Relaxed structures: Pmn21 Cu2CdGeS4(010) on P-3m1 Ge2Sb2Te5(0001)

2 cells of Cu2CdGeS4(010) on 6 of Ge2Sb2Te5(0001), with [100] along [1-100]; the film is strained by +1.4% and −4.1% in the plane and +1.9% along its normal. The learned potential PET-MAD placed the film on the substrate, for up to three pairs of terminations. DFT then relaxed up to 6 Å on each side of the interface, with the rest of the substrate held and the rest of the film rigid, and the same atoms of each slab alone.

The interface (16 Cd, 32 Cu, 40 Ge, 64 S, 24 Sb and 60 Te atoms), relaxed in r2SCAN+rVV10:
236
Lattice="0 7.3495 0 -12.7298 0 0 0 0 76.8" pbc="T T F"
Te -10.605 1.227 8.89
Te -6.362 1.227 8.89
Te -2.118 1.227 8.89
Te -12.727 4.902 8.89
Te -8.483 4.902 8.89
Te -4.24 4.902 8.89
Sb -12.724 0.004 10.596
Sb -8.481 0.004 10.596
Sb -4.238 0.004 10.596
Sb -10.603 3.679 10.596
Sb -6.359 3.679 10.596
Sb -2.116 3.679 10.596
Te -12.728 2.452 12.611
Te -8.484 2.452 12.611
Te -4.241 2.452 12.611
Te -10.606 6.127 12.611
Te -6.363 6.127 12.611
Te -2.12 6.127 12.611
Ge -10.608 1.225 14.271
Ge -6.365 1.225 14.271
Ge -2.122 1.225 14.271
Ge -8.486 4.9 14.271
Ge -4.243 4.9 14.271
Ge 0 4.9 14.271
Te -8.486 0 15.99
Te -4.243 0 15.99
Te 0 0 15.99
Te -10.608 3.675 15.99
Te -6.365 3.675 15.99
Te -2.122 3.675 15.99
Ge -8.486 2.45 17.709
Ge -4.243 2.45 17.709
Ge 0 2.45 17.709
Ge -10.608 6.125 17.709
Ge -6.365 6.125 17.709
Ge -2.122 6.125 17.709
Te -10.608 1.225 19.368
Te -6.365 1.225 19.368
Te -2.122 1.225 19.368
Te -8.486 4.9 19.368
Te -4.243 4.9 19.368
Te 0 4.9 19.368
Sb -8.486 0 21.397
Sb -4.243 0 21.397
Sb 0 0 21.397
Sb -10.608 3.675 21.397
Sb -6.365 3.675 21.397
Sb -2.122 3.675 21.397
Te -8.486 2.45 23.1
Te -4.243 2.45 23.1
Te 0 2.45 23.1
Te -10.608 6.125 23.1
Te -6.365 6.125 23.1
Te -2.122 6.125 23.1
Te -10.608 1.225 26.21
Te -6.365 1.225 26.21
Te -2.122 1.225 26.21
Te -8.486 4.9 26.21
Te -4.243 4.9 26.21
Te 0 4.9 26.21
Sb -8.486 0 27.913
Sb -4.243 0 27.913
Sb 0 0 27.913
Sb -10.608 3.675 27.913
Sb -6.365 3.675 27.913
Sb -2.122 3.675 27.913
Te -8.486 2.45 29.942
Te -4.243 2.45 29.942
Te 0 2.45 29.942
Te -10.608 6.125 29.942
Te -6.365 6.125 29.942
Te -2.122 6.125 29.942
Ge -10.608 1.225 31.602
Ge -6.365 1.225 31.602
Ge -2.122 1.225 31.602
Ge -8.486 4.9 31.602
Ge -4.243 4.9 31.602
Ge 0 4.9 31.602
Te -8.486 0 33.32
Te -4.243 0 33.32
Te 0 0 33.32
Te -10.608 3.675 33.32
Te -6.365 3.675 33.32
Te -2.122 3.675 33.32
Ge -8.486 2.45 35.039
Ge -4.243 2.45 35.039
Ge 0 2.45 35.039
Ge -10.608 6.125 35.039
Ge -6.365 6.125 35.039
Ge -2.122 6.125 35.039
Te -10.624 1.224 36.723
Te -6.357 1.213 36.714
Te -2.119 1.228 36.735
Te -12.728 4.894 36.696
Te -8.484 4.906 36.71
Te -4.254 4.907 36.704
Sb -8.501 0.008 38.717
Sb -4.236 0.011 38.734
Sb -0.002 0.002 38.744
Sb -10.602 3.691 38.707
Sb -6.371 3.673 38.714
Sb -2.134 3.688 38.699
Te -0.018 2.455 40.348
Te -8.495 2.465 40.432
Te -4.229 2.468 40.414
Te -6.39 6.119 40.384
Te -10.58 6.135 40.462
Te -2.133 6.137 40.501
S -6.174 0.662 43.306
S -6.172 4.125 43.318
S -12.533 0.625 43.357
S -12.533 4.16 43.371
Cu -1.907 0.545 43.978
Cu -8.262 0.563 43.986
Cu -8.266 4.195 43.983
Cu -1.909 4.209 43.988
S -9.497 2.379 44.192
S -3.118 2.378 44.167
Ge -11.758 2.388 44.445
Ge -5.382 2.389 44.438
Cd -5.401 6.072 44.682
Cd -11.731 6.073 44.763
S -9.191 6.055 44.773
S -2.852 6.055 44.785
Cd -2.136 2.374 46.547
S -12.328 2.375 46.631
Cd -8.489 2.375 46.561
S -5.952 2.375 46.626
Ge -8.534 6.049 46.928
Ge -2.187 6.05 46.937
S -6.297 6.049 47.043
S -12.68 6.048 47.087
Cu -11.655 0.577 47.859
Cu -5.295 0.57 47.861
Cu -11.654 4.17 47.859
Cu -5.293 4.177 47.86
S -9.386 0.461 47.991
S -3.026 0.467 47.995
S -9.384 4.288 47.992
S -3.024 4.283 47.995
S -12.579 0.657 49.967
S -6.214 0.657 49.967
S -12.578 4.095 49.965
S -6.213 4.095 49.965
Cu -8.501 0.515 50.112
Cu -2.136 0.515 50.112
Cu -8.492 4.232 50.116
Cu -2.127 4.232 50.116
S -9.485 2.376 50.963
S -3.12 2.376 50.963
Ge -11.73 2.375 51.106
Ge -5.365 2.375 51.106
S -9.168 6.049 51.333
S -2.803 6.049 51.333
Cd -11.714 6.05 51.306
Cd -5.349 6.05 51.306
S -12.35 2.376 53.264
Cd -8.529 2.378 53.296
S -5.985 2.376 53.264
Cd -2.164 2.378 53.296
Ge -8.549 6.052 53.492
Ge -2.184 6.052 53.492
S -12.67 6.05 53.638
S -6.305 6.05 53.638
Cu -11.678 0.561 54.486
Cu -5.313 0.561 54.486
Cu -11.677 4.191 54.488
Cu -5.312 4.191 54.488
S -9.397 0.422 54.632
S -3.032 0.422 54.632
S -9.395 4.333 54.635
S -3.03 4.333 54.635
S -12.579 0.657 56.598
S -6.214 0.657 56.598
S -12.578 4.095 56.596
S -6.213 4.095 56.596
Cu -8.501 0.515 56.744
Cu -2.136 0.515 56.744
Cu -8.492 4.232 56.747
Cu -2.127 4.232 56.747
S -9.485 2.376 57.595
S -3.12 2.376 57.595
Ge -11.73 2.375 57.737
Ge -5.365 2.375 57.737
Cd -11.714 6.05 57.937
Cd -5.349 6.05 57.937
S -9.168 6.049 57.965
S -2.803 6.049 57.965
S -12.35 2.376 59.896
Cd -8.529 2.378 59.928
S -5.985 2.376 59.896
Cd -2.164 2.378 59.928
Ge -8.549 6.052 60.124
Ge -2.184 6.052 60.124
S -12.67 6.05 60.27
S -6.305 6.05 60.27
Cu -11.678 0.561 61.118
Cu -5.313 0.561 61.118
Cu -11.677 4.191 61.119
Cu -5.312 4.191 61.119
S -9.397 0.422 61.264
S -3.032 0.422 61.264
S -9.395 4.333 61.267
S -3.03 4.333 61.267
S -12.579 0.657 63.23
S -6.214 0.657 63.23
S -12.578 4.095 63.228
S -6.213 4.095 63.228
Cu -8.488 0.485 63.373
Cu -2.123 0.485 63.373
Cu -8.483 4.264 63.379
Cu -2.119 4.264 63.379
S -9.473 2.374 64.172
S -3.108 2.374 64.172
Ge -11.703 2.375 64.306
Ge -5.338 2.375 64.306
Cd -11.702 6.05 64.624
S -9.146 6.051 64.621
Cd -5.337 6.05 64.624
S -2.782 6.051 64.621
S -12.383 2.375 66.439
S -6.018 2.375 66.439
Cd -8.589 2.38 66.538
Cd -2.224 2.38 66.538
Ge -8.554 6.053 66.816
Ge -2.189 6.053 66.816
S -12.658 6.05 67.045
S -6.293 6.05 67.045
Cu -11.407 0.523 67.153
Cu -5.042 0.523 67.153
Cu -11.403 4.227 67.151
Cu -5.038 4.227 67.151
S -9.357 0.436 67.928
S -2.992 0.436 67.928
S -9.354 4.321 67.931
S -2.989 4.321 67.931

The strained slab of Pmn21 Cu2CdGeS4(010) alone (16 Cd, 32 Cu, 16 Ge and 64 S atoms), relaxed in r2SCAN+rVV10:
128
Lattice="0 7.3495 0 -12.7298 0 0 0 0 38.4" pbc="T T F"
S -12.563 0.613 6.89
S -6.199 0.613 6.89
S -12.563 4.104 6.891
S -6.199 4.104 6.891
Cu -8.264 0.539 7.644
Cu -1.899 0.54 7.643
Cu -8.264 4.176 7.643
Cu -1.899 4.176 7.643
S -9.505 2.358 7.738
S -3.14 2.358 7.737
Ge -11.769 2.358 7.992
Ge -5.404 2.358 7.992
Cd -11.785 6.034 8.287
Cd -5.42 6.034 8.287
S -9.227 6.033 8.385
S -2.862 6.033 8.385
Cd -8.508 2.359 10.13
Cd -2.144 2.359 10.13
S -12.332 2.357 10.186
S -5.966 2.357 10.186
Ge -8.556 6.032 10.531
Ge -2.191 6.032 10.531
S -12.682 6.032 10.643
S -6.317 6.032 10.643
Cu -11.672 0.563 11.439
Cu -5.307 0.563 11.439
Cu -11.671 4.15 11.438
Cu -5.306 4.151 11.438
S -9.401 0.452 11.579
S -3.036 0.452 11.579
S -9.4 4.263 11.581
S -3.035 4.263 11.581
S -12.588 0.636 13.548
S -6.224 0.636 13.548
S -12.587 4.074 13.546
S -6.222 4.074 13.546
Cu -8.51 0.495 13.693
Cu -2.145 0.495 13.693
Cu -8.502 4.211 13.697
Cu -2.137 4.211 13.697
S -9.495 2.356 14.544
S -3.13 2.356 14.544
Ge -11.739 2.354 14.687
Ge -5.374 2.354 14.687
Cd -11.723 6.03 14.887
S -9.177 6.028 14.914
Cd -5.358 6.03 14.887
S -2.812 6.028 14.914
S -12.359 2.356 16.846
S -5.994 2.356 16.846
Cd -8.538 2.358 16.877
Cd -2.173 2.358 16.877
Ge -8.558 6.032 17.073
Ge -2.193 6.032 17.073
S -12.679 6.03 17.22
S -6.315 6.03 17.22
Cu -11.687 0.54 18.067
Cu -5.322 0.54 18.067
Cu -11.687 4.17 18.069
Cu -5.322 4.17 18.069
S -9.406 0.401 18.214
S -3.041 0.401 18.214
S -9.404 4.313 18.216
S -3.039 4.313 18.216
S -12.588 0.636 20.18
S -6.224 0.636 20.18
S -12.587 4.074 20.178
S -6.222 4.074 20.178
Cu -8.51 0.495 20.325
Cu -2.145 0.495 20.325
Cu -8.502 4.211 20.329
Cu -2.137 4.211 20.329
S -9.495 2.356 21.176
S -3.13 2.356 21.176
Ge -11.739 2.354 21.319
Ge -5.374 2.354 21.319
Cd -11.723 6.03 21.519
S -9.177 6.028 21.546
Cd -5.358 6.03 21.519
S -2.812 6.028 21.546
S -12.359 2.356 23.477
Cd -8.538 2.358 23.509
S -5.994 2.356 23.477
Cd -2.173 2.358 23.509
Ge -8.558 6.032 23.705
Ge -2.193 6.032 23.705
S -12.679 6.03 23.851
S -6.315 6.03 23.851
Cu -11.687 0.54 24.699
Cu -5.322 0.54 24.699
Cu -11.687 4.17 24.701
Cu -5.322 4.17 24.701
S -9.406 0.401 24.845
S -3.041 0.401 24.845
S -9.404 4.313 24.848
S -3.039 4.313 24.848
S -12.588 0.636 26.811
S -6.224 0.636 26.811
S -12.587 4.074 26.809
S -6.222 4.074 26.809
Cu -8.497 0.464 26.954
Cu -2.132 0.464 26.954
Cu -8.493 4.243 26.961
Cu -2.128 4.243 26.961
S -9.482 2.354 27.753
S -3.117 2.354 27.753
Ge -11.712 2.354 27.888
Ge -5.347 2.354 27.888
Cd -11.711 6.03 28.205
S -9.156 6.03 28.202
Cd -5.346 6.03 28.205
S -2.791 6.03 28.202
S -12.393 2.354 30.02
S -6.028 2.354 30.02
Cd -8.598 2.36 30.119
Cd -2.233 2.36 30.119
Ge -8.563 6.033 30.397
Ge -2.199 6.033 30.397
S -12.667 6.029 30.626
S -6.303 6.029 30.626
Cu -11.416 0.503 30.734
Cu -5.051 0.503 30.734
Cu -11.412 4.207 30.733
Cu -5.047 4.207 30.733
S -9.366 0.415 31.509
S -3.001 0.415 31.509
S -9.363 4.301 31.513
S -2.998 4.301 31.513
